Relaxed structures: F-43m NbRuSb(110) on F-43m AlSb(110)

1 cell of NbRuSb(110) on 1 of AlSb(110), with [1-10] along [1-10]; the film is strained by +0.2% and +0.2% in the plane and −0.1% along its normal. The learned potential PET-MAD placed the film on the substrate, for up to three pairs of terminations. DFT then relaxed up to 6 Å on each side of the interface, with the rest of the substrate held and the rest of the film rigid, and the same atoms of each slab alone.

The interface (11 Al, 11 Nb, 11 Ru and 22 Sb atoms), relaxed in r2SCAN+rVV10:
55
Lattice="4.3594 0 0 0 6.1652 0 0 0 60.48" pbc="T T F"
Sb 2.175 1.735 7.221
Al 4.353 0.486 8.031
Al 2.182 3.056 9.548
Sb 0.002 4.606 9.687
Al 4.359 0.02 11.847
Sb 2.181 1.57 11.801
Al 2.18 3.083 14.004
Sb 0 4.624 14.004
Al 0 0 16.183
Sb 2.18 1.541 16.183
Al 2.18 3.083 18.363
Sb 0 4.624 18.363
Al 0 0 20.543
Sb 2.18 1.541 20.543
Al 2.18 3.083 22.723
Sb 0 4.624 22.723
Al 4.355 0.002 24.89
Sb 2.175 1.535 24.898
Sb 4.352 4.566 27.029
Al 2.172 3.035 27.104
Al 4.348 6.051 29.188
Sb 2.168 1.568 29.313
Sb 4.346 4.559 31.442
Nb 4.347 1.49 31.463
Ru 2.167 2.976 31.573
Nb 2.166 4.567 33.598
Ru 4.346 6.129 33.608
Sb 2.166 1.46 33.667
Nb 4.346 1.493 35.798
Ru 2.166 3.034 35.803
Sb 4.346 4.573 35.782
Sb 2.165 1.486 37.959
Nb 2.167 4.573 37.955
Ru 4.345 6.116 37.957
Nb 4.346 1.49 40.126
Ru 2.166 3.033 40.128
Sb 4.345 4.569 40.13
Sb 2.165 1.486 42.301
Nb 2.167 4.573 42.297
Ru 4.345 6.116 42.299
Nb 4.346 1.49 44.468
Ru 2.166 3.033 44.47
Sb 4.345 4.569 44.472
Sb 2.165 1.486 46.643
Nb 2.167 4.573 46.639
Ru 4.345 6.116 46.641
Nb 4.347 1.503 48.78
Ru 2.164 3.038 48.786
Sb 4.344 4.579 48.829
Sb 2.165 1.473 50.918
Ru 4.344 0.001 50.984
Nb 2.165 4.555 51.038
Nb 4.346 1.546 53.001
Ru 2.167 3.03 52.979
Sb 4.345 4.681 53.299

The strained slab of F-43m NbRuSb(110) alone (11 Nb, 11 Ru and 11 Sb atoms), relaxed in r2SCAN+rVV10:
33
Lattice="4.3594 0 0 0 6.1652 0 0 0 35.84" pbc="T T F"
Sb 4.341 4.674 6.874
Nb 4.341 1.464 7.226
Ru 2.161 2.955 7.228
Nb 2.161 4.463 9.165
Ru 4.341 6.087 9.219
Sb 2.161 1.391 9.297
Nb 4.341 1.431 11.426
Ru 2.161 2.964 11.421
Sb 4.341 4.509 11.387
Sb 2.16 1.419 13.575
Nb 2.162 4.506 13.571
Ru 4.34 6.049 13.574
Nb 4.342 1.423 15.742
Ru 2.161 2.966 15.745
Sb 4.34 4.502 15.746
Sb 2.16 1.419 17.917
Nb 2.162 4.506 17.913
Ru 4.34 6.049 17.916
Nb 4.342 1.423 20.084
Ru 2.161 2.966 20.087
Sb 4.34 4.502 20.088
Sb 2.16 1.419 22.259
Nb 2.162 4.506 22.255
Ru 4.34 6.049 22.258
Nb 4.342 1.436 24.396
Ru 2.159 2.971 24.402
Sb 4.339 4.512 24.446
Sb 2.16 1.406 26.534
Ru 4.339 6.1 26.601
Nb 2.16 4.488 26.654
Nb 4.342 1.479 28.617
Ru 2.163 2.963 28.596
Sb 4.34 4.614 28.916
